Relaxed surfaces of CuAl2O4 (I41/amd)

Miller indices refer to the conventional cell with roughly a = 5.8 Å, c = 7.6 Å. A slab's termination, or an adsorbate's site, needn't be the most stable one. Unless it was free, the lattice is the bulk crystal's, which may come from another functional.

A (110) slab (24 Al, 12 Cu and 48 O atoms), relaxed in r2SCAN:
84
Lattice="7.6125 0 0 0 8.2818 0 0 0 26.5626" pbc="T T F"
Cu 5.533 0.33 7.702
O 7.509 0.279 7.86
O 1.766 1.801 8
O 3.954 4.428 8.014
O 5.64 6.158 7.95
Al 1.829 0.009 8.228
O 5.773 2.167 8.221
O 7.485 3.971 8.239
O 2 6.461 8.219
O 3.764 8.168 8.17
Al 0.033 2.145 8.273
Al 5.717 4.301 8.271
Al 3.83 6.232 8.261
Cu 2.866 3.12 8.763
Cu 6.9 7.194 9.101
O 7.577 2.241 10.104
O 5.733 3.981 10.084
Al 1.913 6.175 10.136
O 3.783 6.435 10.086
O 1.892 8.125 10.06
Al 3.795 0.052 10.206
Al 5.693 2.075 10.203
Al 0.021 4.137 10.166
O 5.681 0.148 10.316
O 3.844 1.942 10.29
O 1.876 4.278 10.264
O 0.033 6.037 10.337
Cu 0.967 1.046 11.267
Cu 4.711 5.186 11.253
O 3.817 0.179 12.096
O 5.682 1.906 12.104
O 0.036 4.304 12.09
O 1.89 6.042 12.072
Al 3.806 2.09 12.225
Al 1.911 4.137 12.211
Al 5.712 8.28 12.234
Al 0.011 6.205 12.252
O 1.93 2.243 12.412
O 3.783 3.988 12.411
O 5.737 6.366 12.401
O 7.594 8.116 12.41
Cu 6.679 3.108 13.282
Cu 2.864 7.238 13.281
O 3.779 2.241 14.149
O 1.927 3.987 14.154
O 7.592 6.364 14.153
O 5.734 8.112 14.153
Al 1.906 2.089 14.339
Al 5.702 6.198 14.3
Al 0.001 8.277 14.327
Al 3.802 4.134 14.354
O 1.895 0.178 14.469
O 0.033 1.904 14.468
O 5.681 4.297 14.464
O 3.824 6.038 14.484
Cu 4.723 1.038 15.293
Cu 0.969 5.177 15.308
O 0.03 0.135 16.244
O 5.686 6.024 16.213
O 1.872 1.933 16.285
O 3.843 4.27 16.289
Al 1.92 0.038 16.359
Al 0.018 2.062 16.375
Al 5.688 4.12 16.39
Al 3.799 6.158 16.421
O 5.748 2.229 16.455
O 7.592 3.972 16.49
O 1.931 6.422 16.471
O 3.826 8.111 16.5
Cu 6.407 7.211 17.424
Cu 2.808 3.086 17.813
Al 5.676 2.128 18.287
O 7.546 2.12 18.339
O 5.843 3.957 18.328
Al 7.593 4.335 18.296
Al 1.886 6.225 18.297
O 3.717 6.445 18.336
Al 3.886 8.278 18.336
O 1.956 8.156 18.387
O 3.939 1.794 18.553
O 1.741 4.424 18.554
O 0.068 6.187 18.614
O 5.795 0.258 18.703
Cu 0.175 0.29 18.874

A (110) slab (24 Al, 12 Cu and 48 O atoms), relaxed in r2SCAN with the first 28 atoms held:
84
Lattice="7.6125 0 0 0 8.2818 0 0 0 25.6855" pbc="T T F"
O 3.785 2.222 11.211
O 1.924 3.977 11.211
O 7.591 6.363 11.211
O 5.731 8.117 11.211
Al 1.903 2.064 11.369
Al 3.806 4.134 11.369
Al 5.709 6.204 11.369
Al 0 8.275 11.369
O 1.882 0.151 11.526
O 0.021 1.905 11.527
O 5.688 4.291 11.526
O 3.827 6.046 11.527
Cu 4.754 1.028 12.404
Cu 0.947 5.169 12.404
O 0.021 0.15 13.281
O 1.882 1.905 13.282
O 3.827 4.291 13.281
O 5.688 6.046 13.282
Al 0 2.062 13.439
Al 5.709 4.133 13.439
Al 3.806 6.203 13.439
Al 1.903 8.274 13.439
O 5.731 2.22 13.597
O 7.591 3.975 13.598
O 1.924 6.361 13.597
O 3.785 8.116 13.598
Cu 2.859 3.097 14.475
Cu 6.665 7.238 14.475
O 7.49 2.335 7.163
O 5.762 3.926 7.226
O 3.757 6.427 7.223
O 2.027 8.015 7.167
Al 3.801 0.007 7.422
O 5.63 0.192 7.405
O 3.891 1.876 7.401
Al 5.717 2.065 7.424
Al 7.593 4.166 7.408
O 1.819 4.32 7.395
O 0.087 6.031 7.397
Al 1.926 6.184 7.411
Cu 0.952 1.034 7.934
Cu 4.756 5.176 8.089
O 3.836 0.165 9.262
O 5.685 1.902 9.264
Al 3.784 2.078 9.274
Al 1.916 4.102 9.26
O 0.017 4.319 9.251
O 1.888 6.028 9.254
Al 7.603 6.246 9.261
Al 5.733 8.269 9.277
O 1.931 2.198 9.428
O 3.79 3.998 9.429
O 5.726 6.346 9.428
O 7.585 8.147 9.431
Cu 6.693 3.103 10.355
Cu 2.843 7.24 10.355
O 7.58 2.22 15.403
O 5.736 3.97 15.407
O 3.773 6.361 15.403
O 1.93 8.112 15.407
Al 5.708 2.067 15.466
Al 0.008 4.115 15.477
Al 1.901 6.208 15.466
Al 3.815 8.256 15.476
O 1.877 4.322 15.65
O 5.682 0.181 15.651
O 3.843 1.868 15.652
O 0.036 6.009 15.652
Cu 0.979 1.013 16.716
Cu 4.786 5.153 16.714
Al 3.736 2.085 17.481
Al 1.989 4.099 17.477
Al 7.542 6.225 17.48
Al 5.794 8.238 17.477
O 3.931 0.212 17.563
O 5.585 1.815 17.604
O 0.124 4.351 17.559
O 1.778 5.956 17.605
O 1.959 2.299 17.782
O 3.775 3.893 17.753
O 5.763 6.437 17.78
O 7.579 8.032 17.755
Cu 6.679 3.078 18.212
Cu 2.865 7.226 18.211

A (110) slab (24 Al, 12 Cu and 48 O atoms, net moment 0.4 μB), relaxed in r2SCAN with the first 28 atoms held:
84
Lattice="7.6125 0 0 0 8.2818 0 0 0 25.6855" pbc="T T F"
O 3.785 2.222 11.211
O 1.924 3.977 11.211
O 7.591 6.363 11.211
O 5.731 8.117 11.211
Al 1.903 2.064 11.369
Al 3.806 4.134 11.369
Al 5.709 6.204 11.369
Al 0 8.275 11.369
O 1.882 0.151 11.526
O 0.021 1.905 11.527
O 5.688 4.291 11.526
O 3.827 6.046 11.527
Cu 4.754 1.028 12.404
Cu 0.947 5.169 12.404
O 0.021 0.15 13.281
O 1.882 1.905 13.282
O 3.827 4.291 13.281
O 5.688 6.046 13.282
Al 0 2.062 13.439
Al 5.709 4.133 13.439
Al 3.806 6.203 13.439
Al 1.903 8.274 13.439
O 5.731 2.22 13.597
O 7.591 3.975 13.598
O 1.924 6.361 13.597
O 3.785 8.116 13.598
Cu 2.859 3.097 14.475
Cu 6.665 7.238 14.475
O 7.506 2.366 7.174
O 5.778 3.959 7.233
O 3.766 6.466 7.218
O 2.035 8.052 7.175
Al 3.815 0.047 7.414
O 5.644 0.223 7.41
O 3.902 1.913 7.406
Al 5.728 2.095 7.433
Al 7.605 4.201 7.409
O 1.833 4.353 7.404
O 0.099 6.063 7.402
Al 1.934 6.219 7.42
Cu 0.974 1.076 7.953
Cu 4.751 5.203 8.085
Al 5.743 0.008 9.273
O 3.842 0.192 9.257
O 5.693 1.928 9.277
Al 3.793 2.103 9.276
Al 1.925 4.129 9.263
O 0.027 4.345 9.253
O 1.897 6.059 9.267
Al 7.612 6.267 9.264
O 1.928 2.213 9.422
O 3.792 4.013 9.439
O 5.726 6.358 9.421
O 7.587 8.162 9.439
Cu 6.736 3.117 10.359
Cu 2.904 7.256 10.358
Al 5.67 2.077 15.388
O 7.569 2.19 15.377
O 5.715 3.968 15.369
Al 1.864 6.218 15.389
O 3.764 6.331 15.376
O 1.909 8.11 15.369
Al 7.585 4.106 15.518
Al 3.778 8.247 15.517
O 5.694 0.217 15.735
O 3.87 1.873 15.725
O 1.888 4.358 15.735
O 0.065 6.014 15.725
Cu 0.693 0.981 16.767
Cu 4.498 5.121 16.764
O 7.563 4.121 17.401
O 3.756 8.262 17.401
Al 3.656 1.926 17.592
Al 1.866 3.972 17.593
Al 7.463 6.068 17.592
Al 5.671 8.112 17.593
O 1.873 2.157 17.783
O 3.689 3.763 17.804
O 5.68 6.297 17.783
O 7.493 7.905 17.802
Cu 6.49 2.81 18.026
Cu 2.686 6.95 18.029
O 5.315 1.497 18.274
O 1.509 5.638 18.275

A (001) slab (16 Al, 8 Cu and 32 O atoms, net moment 1.6 μB), relaxed in r2SCAN with the first 21 atoms held:
56
Lattice="5.8577 0 0 0 5.8545 0 0 0 28.4305" pbc="T T F"
Cu 2.929 4.391 11.853
Al 0 0 12.801
O 1.241 1.464 12.779
O 4.617 1.464 12.779
Al 0 2.927 12.801
O 1.241 4.391 12.822
O 4.617 4.391 12.822
Cu 2.929 1.464 13.748
O 0 3.15 14.683
O 2.929 3.15 14.725
Al 1.464 4.391 14.704
Al 4.393 4.391 14.704
O 0 5.632 14.683
O 2.929 5.632 14.725
Cu 0 1.464 15.659
Al 2.929 0 16.607
O 1.688 1.464 16.628
O 4.17 1.464 16.628
Al 2.929 2.927 16.607
O 1.688 4.391 16.586
O 4.17 4.391 16.586
O 0 3.21 7.073
O 2.929 3.218 7.141
O 0 5.572 7.073
O 2.929 5.564 7.141
Al 1.432 4.391 7.233
Al 4.426 4.391 7.233
Cu 0 1.464 7.719
Al 2.929 0.033 8.977
O 1.654 1.464 9.015
O 4.204 1.464 9.015
Al 2.929 2.894 8.977
O 1.692 4.391 9.072
O 4.166 4.391 9.072
Cu 0 4.391 9.922
O 0 0.214 10.938
O 2.929 0.23 10.888
Al 1.457 1.464 10.879
Al 4.401 1.464 10.879
O 0 2.713 10.938
O 2.929 2.698 10.888
Cu 0 4.391 17.447
O 0 0.226 18.509
O 2.929 0.203 18.504
Al 1.477 1.464 18.488
Al 4.381 1.464 18.488
O 0 2.701 18.509
O 2.929 2.724 18.504
Cu 2.929 4.391 19.848
Al 0 3.008 20.304
Al 0 5.774 20.304
O 1.173 1.464 20.474
O 4.685 1.464 20.474
O 1.186 4.391 20.521
O 4.671 4.391 20.521
Cu 2.929 1.464 20.944

A (211) slab (40 Al, 20 Cu and 80 O atoms), relaxed in r2SCAN with the first 52 atoms held:
140
Lattice="9.6054 0 0 -2.4609 10.9764 0 0 0 26.4405" pbc="T T F"
O 5.021 0.395 10.987
O 3.79 5.883 10.987
O 4.508 3.43 11.067
O 3.278 8.918 11.067
Al 5.418 5.062 11.505
Al 4.187 10.551 11.505
O 7.558 1.207 11.942
O 6.328 6.695 11.942
O 2.277 4.22 12.036
O 7.046 4.241 12.022
O 1.046 9.708 12.036
O 5.815 9.73 12.022
O 2.755 1.444 12.319
O 1.525 6.933 12.319
Cu 0.48 3.588 12.435
Cu -0.751 9.076 12.435
Al 4.247 0.355 12.743
Al 9.05 0.355 12.743
Al 3.632 3.099 12.743
Al 3.017 5.843 12.743
Al 7.819 5.843 12.743
Al 2.401 8.587 12.743
Cu 6.784 2.61 13.051
Cu 5.554 8.098 13.051
O 4.508 4.753 13.166
O 3.278 10.242 13.166
O 4.987 1.978 13.449
O 3.756 7.466 13.449
O 0.218 1.956 13.463
O -0.295 4.991 13.543
O -1.013 7.444 13.463
O -1.525 10.479 13.543
Al 1.846 1.135 13.981
Al 0.615 6.624 13.981
O 2.755 2.768 14.418
O 1.525 8.256 14.418
O 3.474 0.315 14.498
O 8.31 0.293 14.512
O 2.243 5.803 14.498
O 7.079 5.781 14.512
O 7.558 3.006 14.795
O 6.328 8.494 14.795
Cu 5.282 5.149 14.911
Cu 4.052 10.637 14.911
Al 4.247 1.916 15.219
Al 9.05 1.916 15.219
Al 8.435 4.66 15.219
Al 3.017 7.404 15.219
Al 7.819 7.404 15.219
Al 7.204 10.148 15.219
Cu 1.981 4.171 15.527
Cu 0.751 9.66 15.527
O 7.182 1.377 6.995
O 5.952 6.865 6.995
O 2.315 1.128 7.127
O 1.084 6.616 7.127
O 1.619 3.78 7.393
O 0.388 9.268 7.393
Cu 0.663 0.442 7.619
Cu -0.567 5.931 7.619
Al 2.982 2.648 7.901
Al 2.25 5.439 7.889
Al 1.751 8.136 7.901
Al 1.02 10.927 7.889
Al 7.845 2.593 7.964
Al 6.615 8.082 7.964
Cu 6.436 0.14 8.116
Cu 5.206 5.628 8.116
O 4.437 1.511 8.18
O 3.207 6.999 8.18
O 8.534 4.234 8.346
O 7.303 9.722 8.346
O 3.783 4.383 8.448
O 2.552 9.871 8.448
O -0.232 1.839 8.585
O -1.463 7.327 8.585
Al 0.641 3.468 8.998
Al -0.589 8.956 8.998
O 1.466 5.093 9.523
O 0.235 10.581 9.523
O 7.059 2.633 9.597
O 2.269 2.684 9.617
O 5.829 8.122 9.597
O 1.039 8.172 9.617
O 6.328 5.366 9.782
O 5.097 10.854 9.782
Cu 5.115 2.056 9.88
Cu 3.884 7.544 9.88
Al 8.429 1.525 10.315
Al 3.01 4.297 10.297
Al 7.782 4.267 10.263
Al 7.199 7.013 10.315
Al 1.779 9.786 10.297
Al 6.551 9.755 10.263
Cu 1.966 1.052 10.628
O -0.32 3.202 10.639
Cu 0.736 6.54 10.628
O -1.55 8.69 10.639
O 0.168 0.403 10.957
O -1.062 5.891 10.957
O 0.92 0.849 15.66
O -0.31 6.338 15.66
O 5.033 3.507 15.847
O 3.803 8.995 15.847
O 0.175 3.54 15.866
O -1.055 9.028 15.866
O 5.759 1.067 15.986
O 4.528 6.555 15.986
Al 6.623 2.654 16.507
Al 5.393 8.142 16.506
O 7.534 4.273 16.938
O 6.303 9.761 16.938
O 3.473 1.896 16.993
O 8.302 1.889 17.028
O 2.242 7.384 16.993
O 7.072 7.377 17.028
O 2.762 4.537 17.255
O 1.531 10.025 17.255
Al 4.321 3.531 17.533
Al 3.09 9.019 17.533
Cu 1.742 1.297 17.567
Al -0.471 3.492 17.602
Cu 0.511 6.786 17.567
Al -1.701 8.981 17.602
Cu 7.773 0.207 17.746
Cu 6.544 5.695 17.747
Al 4.836 0.781 17.971
Al 3.605 6.269 17.971
O 5.663 2.417 18.098
O 4.432 7.905 18.098
O 4.947 5.028 18.315
O -0.015 5.103 18.297
O 3.716 10.516 18.315
O -1.246 10.591 18.298
O 0.976 2.862 18.517
O -0.255 8.35 18.517
Al 1.618 4.544 18.698
Al 0.387 10.032 18.698
O 3.736 0.383 19.341
O 2.505 5.871 19.341

A (103) slab (40 Al, 20 Cu and 80 O atoms), relaxed in r2SCAN with the first 52 atoms held:
140
Lattice="5.8577 0 0 0 19.1422 0 0 0 25.7811" pbc="T T F"
O 1.688 4.379 10.601
O 4.17 4.379 10.601
O 1.241 13.95 10.601
O 4.617 13.95 10.601
Al 2.929 3.027 11.164
Al 0 12.598 11.164
O 1.688 1.676 11.726
O 4.17 1.676 11.726
O 1.241 11.247 11.726
O 4.617 11.247 11.726
O 2.929 6.257 11.815
O 0 15.828 11.815
O 0 6.274 11.854
O 2.929 15.845 11.854
Cu 2.929 8.193 12.041
Cu 0 17.764 12.041
Al 2.929 0.342 12.328
Al 1.464 5.127 12.328
Al 4.393 5.127 12.328
Al 0 9.913 12.328
Al 1.464 14.698 12.328
Al 4.393 14.698 12.328
Cu 0 2.061 12.615
Cu 2.929 11.632 12.615
O 0 3.997 12.841
O 2.929 3.98 12.802
O 0 13.551 12.802
O 2.929 13.568 12.841
O 1.241 8.578 12.929
O 4.617 8.578 12.929
O 1.688 18.149 12.929
O 4.17 18.149 12.929
Al 0 7.227 13.492
Al 2.929 16.798 13.492
O 2.929 0.886 14.143
O 1.241 5.876 14.055
O 4.617 5.876 14.055
O 0 10.457 14.143
O 1.688 15.447 14.055
O 4.17 15.447 14.055
O 0 0.903 14.182
O 2.929 10.474 14.182
Cu 2.929 2.821 14.369
Cu 0 12.393 14.369
Al 0 4.541 14.656
Al 1.464 9.327 14.656
Al 4.393 9.327 14.656
Al 2.929 14.112 14.656
Al 1.464 18.898 14.656
Al 4.393 18.898 14.656
Cu 2.929 6.261 14.943
Cu 0 15.832 14.943
O 1.209 2.345 6.827
O 1.72 11.916 6.827
O 0.008 7.32 7.07
O 2.921 16.892 7.071
O 2.935 7.32 7.257
O 5.852 16.89 7.257
Cu 5.788 9.12 7.535
Cu 2.999 18.692 7.535
Al 0.23 1.324 7.76
Al 1.41 6.343 7.761
Al 4.447 6.326 7.756
Al 2.7 10.895 7.76
Al 1.519 15.915 7.761
Al 4.34 15.897 7.755
Cu 2.321 3.273 7.937
Cu 0.608 12.844 7.937
O 4.67 0.255 8.132
O 0.002 5.178 8.082
O 4.117 9.827 8.132
O 2.927 14.749 8.081
O 2.915 5.068 8.179
O 0.014 14.639 8.179
O 1.321 0.017 8.331
O 1.607 9.588 8.331
Al 2.91 8.309 8.842
Al 0.019 17.88 8.842
O 0.028 2.04 9.434
O 4.181 7.036 9.442
O 2.901 11.611 9.435
O 4.606 16.606 9.442
O 2.902 2.125 9.478
O 1.676 7.012 9.464
O 0.027 11.697 9.478
O 1.253 16.583 9.464
Cu 0.002 4.022 9.575
Cu 2.927 13.593 9.575
Al 1.478 0.9 10.047
Al 4.403 0.967 9.975
Al 2.931 5.67 10.017
Al 1.451 10.471 10.047
Al 4.383 10.539 9.975
Al 5.856 15.241 10.017
Cu 5.857 7.448 10.381
O 2.956 9.351 10.43
Cu 2.93 17.019 10.381
O 5.831 18.922 10.43
O 5.827 9.397 10.487
O 2.959 18.968 10.487
O 0.026 8.173 15.129
O 2.937 8.208 15.121
O 2.903 17.744 15.129
O 5.85 17.78 15.121
O 1.231 3.172 15.17
O 4.608 3.222 15.241
O 1.697 12.743 15.17
O 4.179 12.794 15.241
Al 5.81 1.895 15.848
Al 2.977 11.466 15.848
O 1.204 0.467 16.419
O 4.607 0.524 16.394
O 1.725 10.038 16.419
O 4.18 10.095 16.394
O 0.081 5.12 16.491
O 2.847 5.122 16.49
O 0.082 14.693 16.49
O 2.848 14.691 16.491
Al 1.5 3.852 16.867
Cu 0.187 7.12 16.923
Al 2.991 8.704 16.892
Al 1.429 13.423 16.868
Cu 2.743 16.691 16.923
Al 5.795 18.275 16.892
Cu 2.895 1.059 17.018
Cu 0.034 10.63 17.018
Al 4.448 3.925 17.256
Al 4.339 13.496 17.256
O 0.06 2.829 17.428
O 2.869 12.401 17.428
O 2.92 2.844 17.459
O 4.324 7.601 17.456
O 0.009 12.415 17.459
O 4.463 17.172 17.456
O 1.905 7.457 17.689
O 1.024 17.028 17.689
Al 3.25 6.261 17.864
Al 5.537 15.832 17.864
O 4.065 4.985 18.657
O 4.722 14.557 18.657
